Relaxed crystal structures

Ba3Al2Si3 (Cmcm), relaxed in r2SCAN:
{"group": "Cmcm", "cell": {"a": 4.589, "b": 12.981, "c": 15.193}, "sites": [["Ba", "4c", 0, 0.1423, 0.25], ["Ba", "8f", 0, 0.4276, 0.1034], ["Al", "8f", 0, 0.2666, 0.5959], ["Si", "4c", 0, 0.8279, 0.25], ["Si", "8f", 0, 0.1592, 0.0442]]}

Fe3Al2Si3 (P-1), relaxed in r2SCAN:
{"group": "P-1", "cell": {"a": 4.561, "b": 6.27, "c": 7.392, "alpha": 101.84, "beta": 106.79, "gamma": 100.59}, "sites": [["Fe", "2i", 0.0392, 0.2913, 0.4143], ["Fe", "2i", 0.1345, 0.3181, 0.0569], ["Fe", "2i", 0.3645, 0.028, 0.2328], ["Al", "2i", 0.0505, 0.6443, 0.272], ["Al", "2i", 0.4135, 0.6749, 0.0511], ["Si", "2i", 0.1802, 0.9771, 0.8876], ["Si", "2i", 0.2752, 0.0411, 0.5322], ["Si", "2i", 0.4582, 0.587, 0.6521]]}

Y3Zn3Al2 (Cmcm), relaxed in r2SCAN:
{"group": "Cmcm", "cell": {"a": 4.353, "b": 10.776, "c": 14.467}, "sites": [["Y", "4c", 0, 0.13, 0.25], ["Y", "8f", 0, 0.4154, 0.1119], ["Zn", "4c", 0, 0.8371, 0.25], ["Zn", "8f", 0, 0.1099, 0.0367], ["Al", "8f", 0, 0.2917, 0.5943]]}

Ti3Ga3Al2 (Pmmm), relaxed in r2SCAN:
{"group": "Pmmm", "cell": {"a": 3.853, "b": 4.025, "c": 8.032}, "sites": [["Ti", "1a", 0, 0, 0], ["Ti", "2s", 0.5, 0, 0.2683], ["Ga", "1c", 0, 0, 0.5], ["Ga", "1f", 0.5, 0.5, 0], ["Ga", "1h", 0.5, 0.5, 0.5], ["Al", "2r", 0, 0.5, 0.2392]]}

TiGa2Al (P4/mmm), relaxed in r2SCAN:
{"group": "P4/mmm", "cell": {"a": 3.947, "c": 3.922}, "sites": [["Ti", "1a", 0, 0, 0], ["Al", "1c", 0.5, 0.5, 0], ["Ga", "2e", 0, 0.5, 0.5]]}

Ca3Ga3Al2 (Cmcm), relaxed in r2SCAN:
{"group": "Cmcm", "cell": {"a": 4.449, "b": 10.969, "c": 14.854}, "sites": [["Ca", "4c", 0, 0.1295, 0.25], ["Ca", "8f", 0, 0.4159, 0.1115], ["Ga", "4c", 0, 0.8313, 0.25], ["Ga", "8f", 0, 0.1102, 0.036], ["Al", "8f", 0, 0.2884, 0.5932]]}

Sr3Zn3Al2 (Cmcm), relaxed in r2SCAN:
{"group": "Cmcm", "cell": {"a": 4.716, "b": 11.301, "c": 15.605}, "sites": [["Sr", "4c", 0, 0.1002, 0.25], ["Sr", "8f", 0, 0.4029, 0.1031], ["Zn", "4c", 0, 0.7952, 0.25], ["Zn", "8f", 0, 0.1185, 0.0378], ["Al", "8f", 0, 0.3001, 0.5976]]}
